Relaxed structures: P63mc MoN(10-10) on Fm-3m Ag(100)

1 cell of MoN(10-10) on 4 of Ag(100), with [1-210] along [011]; the film is strained by +2.4% and +0.7% in the plane and −1.2% along its normal. The learned potential PET-MAD placed the film on the substrate, for up to three pairs of terminations. DFT then relaxed up to 6 Å on each side of the interface, with the rest of the substrate held and the rest of the film rigid, and the same atoms of each slab alone.

The interface (24 Ag, 24 Mo and 24 N atoms), relaxed in r2SCAN+rVV10:
72
Lattice="5.7737 0 0 0 5.7737 0 0 0 40.32" pbc="T T F"
Ag 1.441 1.445 7.38
Ag 4.328 1.445 7.38
Ag 1.441 4.332 7.38
Ag 4.328 4.332 7.38
Ag 2.885 0 9.388
Ag 5.772 0 9.388
Ag 2.885 2.887 9.388
Ag 5.772 2.887 9.388
Ag 1.444 1.445 11.433
Ag 4.331 1.445 11.433
Ag 1.444 4.332 11.433
Ag 4.331 4.332 11.433
Ag 0.004 2.89 13.446
Ag 2.891 2.888 13.447
Ag 0.004 0.002 13.478
Ag 2.89 0.002 13.478
Ag 1.445 1.491 15.486
Ag 4.342 1.493 15.487
Ag 1.455 4.285 15.487
Ag 4.332 4.287 15.486
Ag 2.889 0.036 17.368
Ag 0.002 5.743 17.368
Ag 0.02 2.868 17.744
Ag 2.907 2.911 17.744
N 0.087 0.092 19.524
N 2.974 5.684 19.524
Mo 1.671 1.415 20.191
Mo 4.269 1.413 20.181
Mo 1.385 4.363 20.184
Mo 4.56 4.361 20.189
N 0.085 2.8 20.851
N 2.974 2.976 20.851
N 4.424 0.006 21.773
N 1.537 5.771 21.776
Mo 2.977 1.425 22.445
Mo 0.085 4.353 22.447
Mo 0.097 1.485 22.584
Mo 2.987 4.292 22.583
N 1.538 2.897 23.351
N 4.423 2.878 23.36
N 2.982 0.132 24.189
N 0.09 5.65 24.189
Mo 4.562 1.437 25.006
Mo 1.396 1.453 24.98
Mo 1.674 4.335 24.992
Mo 4.281 4.326 24.995
N 2.961 2.768 25.806
N 0.091 3.021 25.796
N 1.528 0.033 26.634
N 4.413 5.736 26.652
Mo 0.061 1.463 27.326
Mo 2.898 4.308 27.333
Mo 2.988 1.424 27.569
Mo 0.143 4.353 27.562
N 1.523 2.857 28.278
N 4.411 2.924 28.266
N 0.09 0.102 29.111
N 2.972 5.678 29.115
Mo 1.631 1.411 29.926
Mo 4.316 1.424 29.904
Mo 1.429 4.353 29.911
Mo 4.515 4.363 29.916
N 0.084 2.806 30.669
N 2.973 2.969 30.668
N 4.422 0.025 31.807
N 1.536 5.76 31.814
Mo 2.953 1.512 32.171
Mo 0.063 4.267 32.168
Mo 0.125 1.594 32.266
Mo 3.022 4.191 32.26
N 1.539 2.914 32.955
N 4.43 2.87 32.956

The strained slab of P63mc MoN(10-10) alone (24 Mo and 24 N atoms), relaxed in r2SCAN+rVV10:
48
Lattice="5.7737 0 0 0 5.7737 0 0 0 26.88" pbc="T T F"
N 0.13 0.046 6.713
N 3.017 5.729 6.713
Mo 4.356 1.345 7.461
Mo 1.664 1.353 7.47
Mo 1.471 4.43 7.466
Mo 4.556 4.423 7.468
N 0.127 2.822 7.872
N 3.015 2.952 7.871
N 4.468 0.012 9.01
N 1.58 5.768 9.014
Mo 3.012 1.452 9.704
Mo 0.117 4.326 9.711
Mo 0.147 1.473 9.76
Mo 3.037 4.302 9.76
N 1.583 2.904 10.557
N 4.468 2.873 10.566
N 3.02 0.116 11.389
N 0.128 5.669 11.389
Mo 4.6 1.438 12.226
Mo 1.434 1.454 12.2
Mo 1.712 4.336 12.212
Mo 4.319 4.327 12.215
N 2.999 2.769 13.026
N 0.129 3.022 13.016
N 1.566 0.035 13.853
N 4.45 5.737 13.871
Mo 0.098 1.464 14.545
Mo 2.936 4.309 14.553
Mo 3.026 1.425 14.788
Mo 0.181 4.354 14.781
N 1.561 2.858 15.497
N 4.449 2.925 15.485
N 0.128 0.103 16.33
N 3.01 5.679 16.334
Mo 1.668 1.412 17.145
Mo 4.354 1.425 17.124
Mo 1.467 4.354 17.131
Mo 4.552 4.364 17.136
N 0.122 2.807 17.889
N 3.01 2.97 17.887
N 4.46 0.026 19.026
N 1.574 5.761 19.033
Mo 2.991 1.514 19.39
Mo 0.101 4.268 19.387
Mo 0.163 1.595 19.486
Mo 3.06 4.192 19.48
N 1.577 2.915 20.174
N 4.468 2.871 20.175

The interface (24 Ag, 24 Mo and 24 N atoms), relaxed in r2SCAN+rVV10:
72
Lattice="5.7737 0 0 0 5.7737 0 0 0 40.32" pbc="T T F"
Ag 1.441 1.445 7.377
Ag 4.328 1.445 7.377
Ag 1.441 4.332 7.377
Ag 4.328 4.332 7.377
Ag 2.885 0 9.384
Ag 5.772 0 9.384
Ag 2.885 2.887 9.384
Ag 5.772 2.887 9.384
Ag 1.444 1.445 11.43
Ag 4.331 1.445 11.43
Ag 1.444 4.332 11.43
Ag 4.331 4.332 11.43
Ag 0.01 2.888 13.445
Ag 2.896 2.886 13.445
Ag 0.008 0 13.474
Ag 2.895 0 13.474
Ag 1.457 1.484 15.483
Ag 4.351 1.489 15.487
Ag 1.465 4.281 15.488
Ag 4.343 4.286 15.484
Ag 2.908 0.03 17.37
Ag 0.021 5.742 17.367
Ag 0.009 2.86 17.73
Ag 2.896 2.901 17.728
N 0.223 0.067 19.521
N 3.108 5.647 19.523
Mo 4.379 1.372 20.145
Mo 1.758 1.382 20.206
Mo 1.49 4.344 20.154
Mo 4.645 4.333 20.205
N 3.094 2.939 20.839
N 0.206 2.777 20.85
N 4.625 0.058 21.783
N 1.734 5.663 21.785
Mo 0.377 1.44 22.537
Mo 3.104 1.411 22.471
Mo 0.213 4.304 22.477
Mo 3.262 4.273 22.523
N 4.608 2.751 23.349
N 1.729 2.971 23.346
N 3.144 0.012 24.177
N 0.257 5.699 24.196
Mo 1.672 1.435 24.874
Mo 4.509 4.28 24.881
Mo 4.599 1.396 25.116
Mo 1.754 4.324 25.11
N 3.134 2.831 25.806
N 0.246 2.887 25.789
N 1.714 0.106 26.642
N 4.583 5.627 26.639
Mo 0.12 1.425 27.431
Mo 0.398 4.307 27.443
Mo 3.005 4.298 27.446
Mo 3.286 1.408 27.457
N 1.695 2.748 28.268
N 4.586 2.975 28.266
N 0.26 0.012 29.106
N 3.147 5.708 29.112
Mo 4.534 1.407 29.888
Mo 1.641 4.309 29.883
Mo 1.755 1.367 29.974
Mo 4.641 4.349 29.967
N 0.257 2.821 30.662
N 3.144 2.894 30.662
N 4.599 0.01 31.773
N 1.713 5.717 31.785
Mo 0.333 1.53 32.221
Mo 3.098 1.515 32.206
Mo 0.21 4.206 32.2
Mo 3.227 4.192 32.215
N 4.599 2.82 32.952
N 1.713 2.907 32.951

The strained slab of P63mc MoN(10-10) alone (24 Mo and 24 N atoms), relaxed in r2SCAN+rVV10:
48
Lattice="5.7737 0 0 0 5.7737 0 0 0 26.88" pbc="T T F"
N 0.29 0.025 6.713
N 3.175 5.692 6.712
Mo 4.483 1.301 7.438
Mo 1.591 4.41 7.442
Mo 1.786 1.337 7.48
Mo 4.676 4.376 7.475
N 0.272 2.789 7.905
N 3.158 2.923 7.884
N 4.672 0.025 9.009
N 1.78 5.691 9.012
Mo 0.381 1.433 9.749
Mo 3.178 1.417 9.723
Mo 0.283 4.289 9.729
Mo 3.267 4.274 9.737
N 4.656 2.769 10.566
N 1.776 2.949 10.562
N 3.177 0 11.378
N 0.29 5.703 11.398
Mo 1.703 1.432 12.097
Mo 4.541 4.277 12.104
Mo 4.63 1.393 12.339
Mo 1.785 4.322 12.333
N 3.165 2.828 13.029
N 0.277 2.885 13.012
N 1.745 0.104 13.865
N 4.614 5.624 13.862
Mo 0.151 1.422 14.654
Mo 3.318 1.405 14.68
Mo 0.429 4.304 14.666
Mo 3.036 4.295 14.669
N 1.726 2.745 15.491
N 4.618 2.972 15.489
N 0.291 0.009 16.329
N 3.178 5.705 16.335
Mo 4.565 1.404 17.111
Mo 1.672 4.306 17.106
Mo 1.786 1.364 17.197
Mo 4.673 4.347 17.19
N 0.288 2.818 17.886
N 3.176 2.891 17.885
N 4.63 0.008 18.996
N 1.744 5.714 19.009
Mo 0.364 1.527 19.444
Mo 3.129 1.512 19.429
Mo 0.242 4.203 19.424
Mo 3.258 4.19 19.438
N 4.63 2.817 20.175
N 1.744 2.904 20.174
